Relaxed surfaces of Mn2FeAg3 (P4/nmm)

Miller indices refer to the conventional cell with roughly a = 2.9 Å, c = 21.4 Å. A slab's termination, or an adsorbate's site, needn't be the most stable one. Unless it was free, the lattice is the bulk crystal's, which may come from another functional.

A (001) slab (6 Ag, 2 Fe and 4 Mn atoms, net moment 0.1 μB), relaxed in r2SCAN with the first 7 atoms held:
12
Lattice="2.8899 0 0 0 2.8899 0 0 0 34.5375" pbc="T T F"
Mn 0.722 0.722 12.372
Mn 2.167 2.167 13.896
Fe 0.722 0.722 15.499
Mn 2.167 2.167 17.117
Ag 0.722 0.722 19.067
Ag 2.167 2.167 21.145
Ag 0.722 0.722 23.208
Ag 2.167 2.167 7.209
Mn 0.722 0.722 9.135
Fe 2.167 2.167 10.772
Ag 2.167 2.167 25.285
Ag 0.722 0.722 27.309

A (001) slab (6 Ag, 2 Fe and 4 Mn atoms), relaxed in r2SCAN:
12
Lattice="2.8899 0 0 0 2.8899 0 0 0 34.5485" pbc="T T F"
Ag 2.167 2.167 7.281
Ag 0.722 0.722 9.297
Ag 2.167 2.167 11.372
Mn 0.722 0.722 13.309
Fe 2.167 2.167 14.918
Mn 0.722 0.722 16.51
Mn 2.167 2.167 18.038
Fe 0.722 0.722 19.63
Mn 2.167 2.167 21.24
Ag 0.722 0.722 23.176
Ag 2.167 2.167 25.252
Ag 0.722 0.722 27.268
